Relaxed structures from a DFT study of interstitial B in SiO2 (P3221)

They can include metastable forms, forms that only their symmetry keeps from distorting, and reference structures, such as a clean host or a free molecule. Many lattices were held, and may come from another functional. Learned potentials proposed many of the starting structures, and made any amorphous part.

A supercell with the defect (1 B, 48 O and 24 Si atoms, charge -1), relaxed in r2SCAN:
73
Lattice="0 -8.5203 -5.416 0 8.5203 -5.416 9.8384 0 -5.416" pbc="T T T"
O 8.109 0.648 -13.912
O 6.133 -1.01 -13.458
O 8.777 3.104 -13.317
Si 7.198 -0.01 -12.752
Si 9.715 4.264 -12.694
Si 9.641 -4.152 -12.491
O 6.374 1.14 -11.959
O 8.763 5.349 -11.969
O 8.158 -0.837 -11.825
O 8.708 -3.173 -11.683
O 3.248 -0.647 -11.529
O 5.669 3.64 -11.509
Si 3.733 -2.012 -10.815
Si 6.299 2.309 -10.846
Si 8.648 6.44 -10.777
Si 8.69 -1.823 -10.628
O 7.708 -6.027 -10.288
O 2.816 2.374 -10.257
O 7.747 2.705 -10.259
O 5.19 -1.769 -10.173
O 0.329 1.747 -9.699
O 7.611 -2.573 -9.581
O 2.718 -2.462 -9.642
O 8.718 -0.382 -9.597
O 5.315 1.804 -9.649
O 7.705 5.921 -9.568
Si 8.693 -6.508 -9.097
Si 3.822 1.992 -9.052
Si 6.141 -2.369 -8.996
Si 1.266 -2.187 -8.986
Si 8.747 2.215 -9.032
Si 6.208 6.249 -9.049
B 8.228 0.369 -8.637
O 5.544 -3.793 -8.499
O 3.349 0.637 -8.321
O 5.677 4.92 -8.321
O 0.738 -3.493 -8.237
O 1.358 -0.985 -7.921
O 3.789 3.165 -7.943
O 3.747 -5.527 -7.794
O 8.691 3.302 -7.837
O 6.041 -1.392 -7.694
Si 4.682 -4.334 -7.247
Si 7.049 -0.211 -7.168
Si 2.351 0.038 -7.192
Si 4.733 4.244 -7.208
O 1.352 -7.447 -6.62
O 3.737 -3.188 -6.621
O 6.172 1.01 -6.518
O 1.435 1.176 -6.512
O 3.784 5.345 -6.516
O 0.939 3.719 -6.192
O 0.853 -4.922 -6.095
O 3.245 -0.675 -6.051
O 5.648 3.545 -6.085
O 7.991 -0.735 -5.936
Si 1.333 -6.309 -5.466
Si 3.786 -2.071 -5.454
Si 6.218 2.194 -5.421
Si 1.418 2.384 -5.437
O 0.505 -1.91 -4.968
O 5.292 -1.902 -4.913
O 2.917 2.546 -4.849
O 0.275 6.76 -4.775
O 2.893 -2.547 -4.191
O 5.294 1.758 -4.156
O 0.433 2.143 -4.203
Si 1.371 -2.308 -3.693
Si 3.789 1.96 -3.618
O 0.762 -3.657 -3.06
O 3.198 0.563 -3.065
O 1.371 -1.205 -2.498
Si 2.298 -0.052 -1.865

A supercell with the defect (1 B, 48 O and 24 Si atoms, charge -1), relaxed in HSE06:
73
Lattice="0 -8.5203 -5.416 0 8.5203 -5.416 9.8384 0 -5.416" pbc="T T T"
O 8.132 0.659 -13.894
O 6.125 -0.97 -13.496
O 8.78 3.114 -13.322
Si 7.207 -0.015 -12.76
Si 9.716 4.266 -12.694
Si 9.656 -4.161 -12.481
O 8.768 5.338 -11.953
O 8.141 -0.912 -11.875
O 6.408 1.124 -11.936
O 8.732 -3.217 -11.631
O 3.261 -0.661 -11.536
O 5.666 3.617 -11.518
Si 3.731 -2.021 -10.808
Si 6.304 2.301 -10.841
Si 8.645 6.439 -10.777
Si 8.674 -1.832 -10.632
O 7.697 -6.033 -10.274
O 5.176 -1.772 -10.154
O 2.816 2.362 -10.244
O 7.734 2.727 -10.242
O 8.654 -0.353 -9.658
O 0.322 1.763 -9.709
O 5.314 1.795 -9.654
O 7.602 -2.565 -9.575
O 2.703 -2.463 -9.648
O 7.689 5.936 -9.576
Si 8.694 -6.5 -9.095
Si 6.2 6.269 -9.052
Si 6.138 -2.365 -8.987
Si 1.259 -2.177 -8.985
Si 3.831 1.997 -9.048
Si 8.742 2.223 -9.035
B 8.213 0.374 -8.664
O 5.552 -3.788 -8.486
O 3.365 0.655 -8.296
O 5.687 4.954 -8.293
O 0.729 -3.467 -8.22
O 3.81 3.185 -7.962
O 1.37 -0.964 -7.942
O 3.754 -5.526 -7.805
O 8.711 3.296 -7.83
O 6.048 -1.386 -7.692
Si 4.687 -4.342 -7.247
Si 7.061 -0.212 -7.175
Si 2.357 0.042 -7.191
Si 4.745 4.25 -7.204
O 1.366 -7.464 -6.602
O 3.742 -3.203 -6.617
O 6.192 1.006 -6.52
O 1.44 1.168 -6.503
O 3.791 5.332 -6.497
O 0.946 3.708 -6.21
O 0.889 -4.936 -6.118
O 3.241 -0.692 -6.061
O 5.654 3.532 -6.094
O 8.004 -0.742 -5.955
Si 1.342 -6.316 -5.464
Si 3.775 -2.084 -5.458
Si 6.218 2.186 -5.424
Si 1.412 2.381 -5.441
O 0.482 -1.875 -4.944
O 5.273 -1.915 -4.91
O 2.902 2.543 -4.84
O 0.264 6.761 -4.767
O 2.87 -2.553 -4.206
O 5.279 1.751 -4.174
O 0.418 2.15 -4.218
Si 1.36 -2.297 -3.692
Si 3.784 1.959 -3.622
O 0.751 -3.638 -3.055
O 3.201 0.569 -3.054
O 1.382 -1.199 -2.498
Si 2.309 -0.056 -1.859

A supercell with the defect (1 B, 48 O and 24 Si atoms, charge -1), relaxed in PBEsol:
73
Lattice="0 -8.5203 -5.416 0 8.5203 -5.416 9.8384 0 -5.416" pbc="T T T"
O 8.101 0.626 -13.938
O 6.109 -1.021 -13.441
O 8.761 3.085 -13.294
Si 7.189 -0.01 -12.756
Si 9.703 4.263 -12.691
Si 9.638 -4.153 -12.488
O 6.361 1.154 -11.973
O 8.738 5.363 -11.987
O 8.163 -0.825 -11.819
O 8.689 -3.172 -11.682
O 3.249 -0.621 -11.516
O 5.666 3.662 -11.488
Si 3.737 -2.003 -10.817
Si 6.308 2.317 -10.842
Si 8.646 6.452 -10.781
Si 8.698 -1.825 -10.625
O 7.724 -6.011 -10.302
O 2.839 2.371 -10.273
O 7.769 2.718 -10.269
O 5.209 -1.762 -10.191
O 0.346 1.741 -9.686
O 7.629 -2.574 -9.556
O 2.734 -2.464 -9.627
O 8.749 -0.378 -9.602
O 5.339 1.794 -9.629
O 7.721 5.92 -9.553
Si 8.695 -6.514 -9.098
Si 3.831 1.98 -9.05
Si 6.142 -2.371 -8.993
Si 1.264 -2.187 -8.991
Si 8.751 2.206 -9.024
Si 6.209 6.245 -9.049
B 8.229 0.358 -8.644
O 5.543 -3.81 -8.511
O 0.728 -3.507 -8.257
O 3.354 0.61 -8.332
O 5.676 4.897 -8.34
O 1.333 -0.988 -7.91
O 3.771 3.15 -7.927
O 3.737 -5.543 -7.777
O 8.677 3.285 -7.811
O 6.008 -1.397 -7.68
Si 4.676 -4.335 -7.244
Si 7.037 -0.209 -7.178
Si 2.342 0.04 -7.191
Si 4.724 4.245 -7.209
O 1.331 -7.438 -6.637
O 3.716 -3.18 -6.636
O 6.159 1.03 -6.543
O 1.421 1.195 -6.528
O 3.764 5.36 -6.536
O 0.934 3.748 -6.169
O 0.869 -4.901 -6.083
O 5.645 3.571 -6.064
O 3.235 -0.659 -6.029
O 7.981 -0.711 -5.926
Si 1.34 -6.305 -5.467
Si 3.787 -2.069 -5.452
Si 6.222 2.203 -5.423
Si 1.422 2.395 -5.433
O 0.526 -1.915 -4.988
O 5.307 -1.893 -4.93
O 2.936 2.561 -4.863
O 0.291 6.775 -4.8
O 2.913 -2.566 -4.173
O 0.454 2.138 -4.178
O 5.312 1.745 -4.145
Si 1.376 -2.321 -3.694
Si 3.793 1.955 -3.62
O 0.754 -3.682 -3.078
O 3.192 0.546 -3.085
O 1.359 -1.223 -2.483
Si 2.29 -0.052 -1.868

A supercell with the defect (1 B, 48 O and 24 Si atoms, charge -1), relaxed in RPBE:
73
Lattice="0 -8.5203 -5.416 0 8.5203 -5.416 9.8384 0 -5.416" pbc="T T T"
O 8.086 0.6 -13.931
O 6.15 -1.1 -13.362
O 8.737 3.078 -13.288
Si 7.18 -0.007 -12.719
Si 9.694 4.261 -12.7
Si 9.619 -4.134 -12.527
O 6.282 1.166 -12.014
O 8.732 5.387 -12.02
O 8.689 -3.059 -11.811
O 8.178 -0.67 -11.682
O 3.256 -0.584 -11.497
O 5.657 3.688 -11.487
Si 6.277 2.318 -10.859
Si 3.762 -1.981 -10.827
Si 8.663 6.46 -10.788
Si 8.729 -1.81 -10.615
O 7.726 -6.021 -10.31
O 2.815 2.401 -10.282
O 7.761 2.685 -10.308
O 5.242 -1.732 -10.207
O 0.342 1.709 -9.667
O 7.642 -2.643 -9.614
O 2.771 -2.471 -9.63
O 5.319 1.793 -9.63
O 7.746 5.896 -9.56
O 8.824 -0.476 -9.431
Si 8.683 -6.534 -9.091
Si 3.803 1.982 -9.054
Si 6.17 -2.383 -9.017
Si 1.29 -2.211 -9.001
Si 8.739 2.205 -9.041
Si 6.234 6.216 -9.04
B 8.252 0.364 -8.59
O 5.543 -3.816 -8.533
O 3.326 0.595 -8.355
O 5.684 4.84 -8.384
O 0.771 -3.564 -8.298
O 1.328 -1.029 -7.888
O 3.744 3.14 -7.908
O 3.701 -5.517 -7.776
O 8.635 3.305 -7.838
O 6.057 -1.409 -7.697
Si 4.667 -4.315 -7.254
Si 7.037 -0.191 -7.153
Si 2.328 0.031 -7.189
Si 4.723 4.242 -7.22
O 1.297 -7.435 -6.647
O 3.722 -3.14 -6.647
O 3.783 5.394 -6.569
O 6.109 1.024 -6.528
O 1.39 1.192 -6.541
O 0.919 3.761 -6.158
O 0.794 -4.894 -6.061
O 5.647 3.588 -6.058
O 3.242 -0.628 -6.009
O 7.992 -0.685 -5.897
Si 1.307 -6.301 -5.466
Si 3.804 -2.046 -5.44
Si 6.208 2.207 -5.413
Si 1.412 2.395 -5.438
O 0.565 -1.946 -5.011
O 5.327 -1.855 -4.907
O 2.935 2.565 -4.878
O 0.319 6.772 -4.813
O 2.942 -2.58 -4.16
O 0.454 2.124 -4.174
O 5.309 1.754 -4.119
Si 1.395 -2.341 -3.691
Si 3.778 1.966 -3.615
O 0.766 -3.716 -3.094
O 3.181 0.547 -3.087
O 1.373 -1.254 -2.462
Si 2.279 -0.05 -1.861
